Relaxed structures from a DFT study of an adlayer of chd on Rh(211)

They can include metastable forms and reference structures, such as a clean host or a free molecule. Learned potentials proposed many of the starting structures, and made any amorphous part.

A slab (C36H48Rh120), relaxed in rev-vdW-DF2 with the first 60 atoms held:
204
Lattice="13.4753 0 0 -2.6951 13.2031 0 0 0 27.5" pbc="T T F"
Rh 6.738 0 6
Rh -0.27 1.32 6
Rh 6.199 2.641 6
Rh -0.808 3.961 6
Rh 5.66 5.281 6
Rh -1.347 6.601 6
Rh 5.121 7.922 6
Rh -1.887 9.242 6
Rh 4.582 10.562 6
Rh -2.426 11.883 6
Rh 2.156 0.44 6.778
Rh 8.624 1.76 6.778
Rh 1.617 3.081 6.778
Rh 8.085 4.401 6.778
Rh 1.078 5.721 6.778
Rh 7.546 7.042 6.778
Rh 0.539 8.362 6.778
Rh 7.007 9.682 6.778
Rh 0 11.002 6.778
Rh 6.468 12.323 6.778
Rh 11.05 0.88 7.556
Rh 4.043 2.2 7.556
Rh 10.511 3.521 7.556
Rh 3.504 4.841 7.556
Rh 9.972 6.161 7.556
Rh 2.965 7.482 7.556
Rh 9.433 8.802 7.556
Rh 2.426 10.122 7.556
Rh 8.894 11.443 7.556
Rh 1.887 12.763 7.556
Rh 0 0 8.334
Rh 6.468 1.32 8.334
Rh -0.539 2.641 8.334
Rh 5.929 3.961 8.334
Rh -1.078 5.281 8.334
Rh 5.39 6.601 8.334
Rh -1.617 7.922 8.334
Rh 4.851 9.242 8.334
Rh -2.156 10.562 8.334
Rh 4.312 11.883 8.334
Rh 8.894 0.44 9.112
Rh 1.887 1.76 9.112
Rh 8.355 3.081 9.112
Rh 1.347 4.401 9.112
Rh 7.816 5.721 9.112
Rh 0.808 7.042 9.112
Rh 7.277 8.362 9.112
Rh 0.27 9.682 9.112
Rh 6.738 11.002 9.112
Rh -0.269 12.323 9.112
Rh 4.312 0.88 9.89
Rh 10.78 2.2 9.89
Rh 3.773 3.521 9.89
Rh 10.241 4.841 9.89
Rh 3.234 6.161 9.89
Rh 9.702 7.482 9.89
Rh 2.695 8.802 9.89
Rh 9.163 10.122 9.89
Rh 2.156 11.443 9.89
Rh 8.624 12.763 9.89
Rh 13.19 1.317 10.626
Rh 12.645 3.969 10.634
Rh 11.58 9.232 10.634
Rh 11.041 11.877 10.613
Rh 6.176 2.631 10.666
Rh 5.639 5.275 10.656
Rh 12.102 6.605 10.66
Rh 5.109 7.923 10.656
Rh 4.576 10.551 10.662
Rh 4.023 13.192 10.659
Rh 2.145 0.439 11.388
Rh 8.602 1.76 11.421
Rh 1.603 3.083 11.394
Rh 8.068 4.396 11.414
Rh 1.064 5.726 11.405
Rh 7.524 7.037 11.41
Rh 0.508 8.338 11.404
Rh 6.976 9.683 11.439
Rh -0.02 10.991 11.384
Rh 6.453 12.313 11.423
Rh 11.046 0.88 12.201
Rh 10.495 3.5 12.215
Rh 3.512 4.831 12.228
Rh 9.964 6.173 12.221
Rh 2.953 7.463 12.213
Rh 9.424 8.811 12.178
Rh 2.428 10.136 12.216
Rh 8.855 11.454 12.214
Rh 1.886 12.765 12.213
Rh 4.052 2.194 12.266
Rh 0.003 0.003 12.948
Rh -0.52 2.655 12.932
Rh 11.293 10.599 12.934
Rh 6.467 1.309 13.035
Rh 5.929 3.934 13.02
Rh 12.374 5.266 12.971
Rh 5.386 6.574 12.984
Rh 4.326 11.909 12.985
Rh 11.828 7.953 13.127
Rh 4.88 9.196 13.132
Rh -0.33 12.292 13.643
Rh 8.91 0.44 13.688
Rh 1.85 1.762 13.664
Rh 1.306 4.403 13.685
Rh 7.776 5.709 13.68
Rh 0.268 9.695 13.677
Rh 8.323 3.023 13.803
Rh 0.729 6.995 13.809
Rh 7.308 8.341 13.764
Rh 6.74 11.052 13.938
Rh 2.576 8.773 14.418
Rh 9.194 10.151 14.415
Rh 3.703 3.51 14.521
Rh 10.104 4.821 14.47
Rh 3.144 6.159 14.539
Rh 2.158 11.417 14.511
Rh 8.732 12.807 14.529
Rh 4.118 0.793 14.552
Rh 11.053 2.269 14.565
Rh 9.673 7.46 14.56
C -1.13 8.481 15.188
C 5.139 9.063 15.237
H -0.561 9.465 15.345
H 11.835 5.646 15.379
H 0.143 2.27 15.451
C 5.329 10.481 15.523
H 4.446 11.116 15.457
H 6.119 7.15 15.575
C -0.314 7.326 15.622
C 6.31 8.225 15.597
H 4.151 8.647 15.623
C 10.991 8.684 15.741
H -0.724 11.724 15.74
H 10.694 9.757 15.848
H -2.462 13.05 15.819
C 12.728 1.795 15.886
H 6.361 2.606 15.94
C 8.509 2.848 15.923
C 12.765 0.351 16.034
H 9.318 2.104 16.031
H 1.19 4.149 16.067
C 6.513 10.994 16.104
C 8.975 4.202 16.201
C -1.106 6.18 16.21
H 0.52 7.636 16.276
C 4.299 4.407 16.427
C 4.13 5.842 16.394
H 5.031 6.445 16.445
H 8.461 10.069 16.426
H 6.458 12.026 16.446
C 3.117 0.242 16.486
H 5.318 4.045 16.535
C 2.642 12.356 16.477
C 4.528 0.354 16.601
C 7.225 2.377 16.583
C 11.798 2.564 16.622
C 3.197 3.542 16.639
H 10.03 4.252 16.556
H -0.446 5.425 16.649
C 10.409 7.699 16.595
C 2.044 11.069 16.631
H 3.723 12.483 16.565
H 2.496 1.097 16.748
H 7.255 1.278 16.666
H 12.032 3.624 16.749
C 2.868 6.399 16.728
C -0.265 12.104 16.688
C 9.031 12.881 16.72
H 8.237 6.146 16.941
C 6.913 8.657 16.922
C 7.436 10.082 16.88
H 2.712 10.246 16.919
H 9.721 0.467 17.005
H 4.996 1.261 16.985
C 1.83 4.11 16.98
C 8.088 5.068 16.99
H 2.845 7.464 16.992
H 3.427 2.57 17.068
H 9.253 11.872 17.07
C 11.319 6.66 17.208
H 0.212 10.032 17.158
H 7.695 7.962 17.251
H 9.604 8.044 17.252
C 0.668 11.03 17.253
H -1.119 12.254 17.373
C 10.695 0.454 17.524
C 1.944 5.526 17.543
H 10.741 5.813 17.612
H 1.309 3.444 17.689
H 0.96 5.987 17.682
H 6.105 8.598 17.684
C 11.11 1.906 17.797
C 7.205 4.529 17.854
H 7.579 10.485 17.9
C 7.044 3.036 17.964
H 10.237 2.49 18.131
H 11.822 7.126 18.083
H 0.79 11.209 18.342
H 6.06 2.78 18.39
H 6.614 5.176 18.51
H 7.818 13.138 18.482
H 11.833 1.927 18.637
H 2.392 5.466 18.558
H 7.794 2.631 18.674

A slab (C36H48Rh120), relaxed in rev-vdW-DF2 with the first 60 atoms held:
204
Lattice="13.4753 0 0 -2.6951 13.2031 0 0 0 27.5" pbc="T T F"
Rh 6.738 0 6
Rh -0.27 1.32 6
Rh 6.199 2.641 6
Rh -0.808 3.961 6
Rh 5.66 5.281 6
Rh -1.347 6.601 6
Rh 5.121 7.922 6
Rh -1.887 9.242 6
Rh 4.582 10.562 6
Rh -2.426 11.883 6
Rh 2.156 0.44 6.778
Rh 8.624 1.76 6.778
Rh 1.617 3.081 6.778
Rh 8.085 4.401 6.778
Rh 1.078 5.721 6.778
Rh 7.546 7.042 6.778
Rh 0.539 8.362 6.778
Rh 7.007 9.682 6.778
Rh 0 11.002 6.778
Rh 6.468 12.323 6.778
Rh 11.05 0.88 7.556
Rh 4.043 2.2 7.556
Rh 10.511 3.521 7.556
Rh 3.504 4.841 7.556
Rh 9.972 6.161 7.556
Rh 2.965 7.482 7.556
Rh 9.433 8.802 7.556
Rh 2.426 10.122 7.556
Rh 8.894 11.443 7.556
Rh 1.887 12.763 7.556
Rh 0 0 8.334
Rh 6.468 1.32 8.334
Rh -0.539 2.641 8.334
Rh 5.929 3.961 8.334
Rh -1.078 5.281 8.334
Rh 5.39 6.601 8.334
Rh -1.617 7.922 8.334
Rh 4.851 9.242 8.334
Rh -2.156 10.562 8.334
Rh 4.312 11.883 8.334
Rh 8.894 0.44 9.112
Rh 1.887 1.76 9.112
Rh 8.355 3.081 9.112
Rh 1.347 4.401 9.112
Rh 7.816 5.721 9.112
Rh 0.808 7.042 9.112
Rh 7.277 8.362 9.112
Rh 0.27 9.682 9.112
Rh 6.738 11.002 9.112
Rh -0.269 12.323 9.112
Rh 4.312 0.88 9.89
Rh 10.78 2.2 9.89
Rh 3.773 3.521 9.89
Rh 10.241 4.841 9.89
Rh 3.234 6.161 9.89
Rh 9.702 7.482 9.89
Rh 2.695 8.802 9.89
Rh 9.163 10.122 9.89
Rh 2.156 11.443 9.89
Rh 8.624 12.763 9.89
Rh 13.19 1.317 10.626
Rh 12.646 3.969 10.634
Rh 11.58 9.232 10.634
Rh 11.041 11.877 10.613
Rh 6.177 2.631 10.666
Rh 5.639 5.275 10.656
Rh 12.102 6.605 10.66
Rh 5.11 7.923 10.656
Rh 4.577 10.551 10.661
Rh 4.024 13.192 10.659
Rh 2.145 0.439 11.388
Rh 8.603 1.76 11.422
Rh 1.604 3.083 11.394
Rh 8.068 4.395 11.414
Rh 1.065 5.726 11.406
Rh 7.525 7.037 11.411
Rh 0.509 8.337 11.404
Rh 6.977 9.683 11.439
Rh -0.019 10.991 11.384
Rh 6.453 12.313 11.423
Rh 11.047 0.88 12.201
Rh 10.495 3.5 12.215
Rh 3.513 4.829 12.228
Rh 9.965 6.173 12.221
Rh 2.955 7.462 12.214
Rh 9.425 8.81 12.178
Rh 2.429 10.135 12.215
Rh 8.857 11.453 12.214
Rh 1.887 12.765 12.213
Rh 4.053 2.193 12.266
Rh 0.005 0.002 12.947
Rh -0.519 2.655 12.931
Rh 11.295 10.599 12.934
Rh 6.468 1.309 13.035
Rh 5.93 3.933 13.021
Rh 12.376 5.266 12.972
Rh 5.387 6.574 12.984
Rh 4.328 11.908 12.985
Rh 11.83 7.952 13.127
Rh 4.882 9.197 13.133
Rh -0.329 12.291 13.642
Rh 8.912 0.44 13.688
Rh 1.85 1.761 13.664
Rh 1.307 4.404 13.684
Rh 7.778 5.709 13.681
Rh 0.271 9.695 13.676
Rh 8.325 3.023 13.805
Rh 0.732 6.994 13.811
Rh 7.309 8.34 13.764
Rh 6.743 11.052 13.938
Rh 2.578 8.772 14.418
Rh 9.196 10.151 14.415
Rh 3.7 3.506 14.521
Rh 10.107 4.821 14.47
Rh 3.153 6.157 14.538
Rh 2.162 11.416 14.51
Rh 8.735 12.807 14.53
Rh 4.118 0.791 14.552
Rh 11.057 2.269 14.567
Rh 9.675 7.46 14.56
C -1.128 8.482 15.188
C 5.142 9.069 15.238
H -0.559 9.467 15.344
H 0.152 2.267 15.446
H 11.841 5.643 15.389
C 5.335 10.486 15.524
H 4.453 11.123 15.458
H 6.118 7.154 15.576
C -0.312 7.327 15.624
C 6.311 8.228 15.598
H 4.153 8.654 15.624
C 10.992 8.686 15.74
H -0.715 11.707 15.743
H 10.696 9.759 15.845
H -2.454 13.047 15.815
C 12.737 1.792 15.883
H 6.376 2.59 15.944
C 8.524 2.845 15.923
C 12.774 0.349 16.031
H 9.337 2.106 16.03
H 1.183 4.174 16.062
C 6.52 10.996 16.104
C 8.983 4.202 16.202
C -1.103 6.183 16.218
H 0.524 7.64 16.276
C 4.296 4.377 16.432
C 4.151 5.813 16.388
H 5.063 6.399 16.431
H 8.466 10.068 16.425
H 6.467 12.028 16.446
C 3.117 0.231 16.486
H 5.307 3.996 16.549
C 2.648 12.359 16.476
C 4.528 0.352 16.601
C 7.244 2.367 16.587
C 11.81 2.562 16.62
C 3.177 3.533 16.639
H 10.038 4.256 16.559
C 10.41 7.702 16.595
C 2.058 11.069 16.631
H 3.729 12.493 16.56
H 2.49 1.082 16.746
H 7.279 1.269 16.671
H 12.044 3.623 16.746
H -0.442 5.433 16.664
C 2.901 6.396 16.726
C -0.257 12.089 16.69
C 9.041 12.879 16.721
H 8.234 6.143 16.938
C 6.915 8.659 16.923
C 7.442 10.083 16.88
H 2.731 10.25 16.916
H 9.733 0.466 17.012
H 4.991 1.262 16.986
C 1.821 4.126 16.976
C 8.091 5.064 16.988
H 2.9 7.46 16.992
H 3.387 2.557 17.068
H 9.264 11.87 17.07
C 11.319 6.667 17.212
H 9.603 8.049 17.25
H 0.233 10.02 17.16
H 7.696 7.962 17.251
C 0.683 11.021 17.255
H -1.11 12.236 17.377
C 10.708 0.453 17.527
C 1.959 5.54 17.538
H 10.741 5.82 17.617
H 1.287 3.47 17.686
H 0.983 6.02 17.672
H 6.107 8.602 17.685
C 11.124 1.905 17.797
C 7.211 4.521 17.854
H 7.586 10.485 17.899
C 7.061 3.027 17.966
H 10.253 2.49 18.134
H 11.821 7.136 18.086
H 0.806 11.201 18.343
H 6.08 2.764 18.396
H 6.616 5.165 18.508
H 7.834 13.138 18.486
H 11.85 1.926 18.636
H 2.402 5.473 18.555
H 7.816 2.63 18.675

A slab (C36H48Rh120), relaxed in rev-vdW-DF2 with the first 60 atoms held:
204
Lattice="13.4753 0 0 -2.6951 13.2031 0 0 0 27.5" pbc="T T F"
Rh 6.738 0 6
Rh -0.27 1.32 6
Rh 6.199 2.641 6
Rh -0.808 3.961 6
Rh 5.66 5.281 6
Rh -1.347 6.601 6
Rh 5.121 7.922 6
Rh -1.887 9.242 6
Rh 4.582 10.562 6
Rh -2.426 11.883 6
Rh 2.156 0.44 6.778
Rh 8.624 1.76 6.778
Rh 1.617 3.081 6.778
Rh 8.085 4.401 6.778
Rh 1.078 5.721 6.778
Rh 7.546 7.042 6.778
Rh 0.539 8.362 6.778
Rh 7.007 9.682 6.778
Rh 0 11.002 6.778
Rh 6.468 12.323 6.778
Rh 11.05 0.88 7.556
Rh 4.043 2.2 7.556
Rh 10.511 3.521 7.556
Rh 3.504 4.841 7.556
Rh 9.972 6.161 7.556
Rh 2.965 7.482 7.556
Rh 9.433 8.802 7.556
Rh 2.426 10.122 7.556
Rh 8.894 11.443 7.556
Rh 1.887 12.763 7.556
Rh 0 0 8.334
Rh 6.468 1.32 8.334
Rh -0.539 2.641 8.334
Rh 5.929 3.961 8.334
Rh -1.078 5.281 8.334
Rh 5.39 6.601 8.334
Rh -1.617 7.922 8.334
Rh 4.851 9.242 8.334
Rh -2.156 10.562 8.334
Rh 4.312 11.883 8.334
Rh 8.894 0.44 9.112
Rh 1.887 1.76 9.112
Rh 8.355 3.081 9.112
Rh 1.347 4.401 9.112
Rh 7.816 5.721 9.112
Rh 0.808 7.042 9.112
Rh 7.277 8.362 9.112
Rh 0.27 9.682 9.112
Rh 6.738 11.002 9.112
Rh -0.269 12.323 9.112
Rh 4.312 0.88 9.89
Rh 10.78 2.2 9.89
Rh 3.773 3.521 9.89
Rh 10.241 4.841 9.89
Rh 3.234 6.161 9.89
Rh 9.702 7.482 9.89
Rh 2.695 8.802 9.89
Rh 9.163 10.122 9.89
Rh 2.156 11.443 9.89
Rh 8.624 12.763 9.89
Rh 13.19 1.321 10.631
Rh 12.66 3.973 10.629
Rh 11.58 9.235 10.636
Rh 11.045 11.884 10.615
Rh 6.182 2.635 10.662
Rh 5.646 5.278 10.653
Rh 12.104 6.608 10.655
Rh 5.117 7.918 10.659
Rh 4.577 10.547 10.661
Rh 4.025 13.189 10.656
Rh 2.138 0.446 11.394
Rh 8.602 1.764 11.416
Rh 1.598 3.079 11.389
Rh 1.063 5.732 11.405
Rh 7.517 7.026 11.447
Rh 0.511 8.349 11.403
Rh 6.978 9.668 11.447
Rh -0.02 11.002 11.39
Rh 6.458 12.301 11.407
Rh 8.057 4.388 11.477
Rh 11.062 0.889 12.166
Rh 4.048 2.192 12.243
Rh 10.507 3.531 12.175
Rh 3.51 4.829 12.195
Rh 9.956 6.195 12.209
Rh 2.965 7.481 12.199
Rh 9.414 8.798 12.182
Rh 2.42 10.145 12.218
Rh 8.884 11.429 12.181
Rh 1.883 12.77 12.222
Rh 11.296 10.607 12.934
Rh 13.466 0.011 12.989
Rh 6.47 1.301 13.007
Rh 12.924 2.663 12.97
Rh 5.893 3.934 13.003
Rh 12.379 5.282 12.968
Rh 5.384 6.561 12.995
Rh 4.314 11.9 12.978
Rh 11.84 7.957 13.123
Rh 4.876 9.211 13.124
Rh 8.909 0.416 13.669
Rh 1.848 1.775 13.676
Rh 1.286 4.408 13.673
Rh 0.266 9.71 13.68
Rh -0.329 12.332 13.669
Rh 0.744 7.019 13.795
Rh 7.271 8.303 13.819
Rh 8.311 2.995 13.873
Rh 7.811 5.684 13.851
Rh 6.761 11.028 13.891
Rh 10.217 4.812 14.432
Rh 2.601 8.772 14.435
Rh 9.198 10.15 14.419
Rh 4.211 0.861 14.523
Rh 10.851 2.169 14.463
Rh 3.6 3.556 14.526
Rh 3.093 6.137 14.487
Rh 2.068 11.44 14.539
Rh 8.637 12.799 14.461
Rh 9.721 7.473 14.564
C -1.104 8.542 15.175
C 5.046 9.182 15.232
H -0.557 9.548 15.328
H -0.27 2.205 15.431
H 4.508 11.292 15.377
C 5.341 10.595 15.477
H 11.966 5.634 15.558
C -0.264 7.414 15.63
C 6.141 8.252 15.616
H 5.779 5.188 15.728
H 5.784 7.218 15.676
C 11.009 8.739 15.719
H 4.037 8.857 15.693
H -0.857 12.594 15.735
H 5.525 2.953 15.824
H 10.703 9.815 15.808
H 7.529 1.417 15.921
C 7.606 2.51 15.851
C 12.322 1.847 15.999
C 8.901 3.064 16.049
C 7.903 5.341 15.984
H 10.568 13.108 15.992
C 6.55 11.037 16.067
C 12.293 0.389 16.18
C 9.085 4.494 16.196
H 0.589 7.755 16.242
H 1.038 4.261 16.278
C -0.997 6.283 16.315
H 9.711 2.396 16.386
C 6.428 3.257 16.394
C 6.551 4.783 16.398
H 8.062 6.349 16.377
H 8.444 10.03 16.443
H 6.573 12.083 16.386
C 3.436 0.633 16.549
C 3.175 4.312 16.512
C 3.376 5.78 16.55
C 2.55 12.117 16.541
C 4.814 0.296 16.567
H 4.423 6.098 16.64
C 10.458 7.767 16.607
C 1.587 11.071 16.63
C -0.318 12.765 16.708
H -0.275 5.647 16.84
H 3.598 11.925 16.777
H 5.55 1.042 16.861
H 3.165 1.628 16.899
H 9.851 4.821 16.91
C 6.808 8.679 16.918
H 1.958 10.081 16.924
C 7.406 10.08 16.864
H 1.672 2.807 17.038
H 3.985 3.757 17.018
H 11.961 3.773 16.988
C 1.793 3.9 17.004
H -0.513 10.627 17.014
C 12.019 2.696 17.158
H 7.563 7.949 17.242
H 9.623 8.097 17.236
C 0.228 11.422 17.197
C 11.422 6.817 17.28
H 10.517 0.053 17.373
H 6.264 2.901 17.433
H 6.322 5.168 17.413
H -1.106 13.127 17.391
C 2.532 6.575 17.452
H 2.689 7.66 17.463
C 8.916 13.121 17.456
H 9.103 12.05 17.614
H 6.019 8.668 17.701
H 10.898 5.994 17.791
H 7.537 10.48 17.886
H 11.929 7.386 18.09
C 1.695 6.007 18.343
H 0.356 11.467 18.298
C 11.916 2.202 18.409
C 1.486 4.521 18.376
C 12.061 0.734 18.68
H 0.451 4.276 18.669
H 13.115 0.502 18.933
H 1.17 6.629 19.075
H 2.129 4.066 19.157
H 11.77 2.881 19.255
H 11.469 0.437 19.561
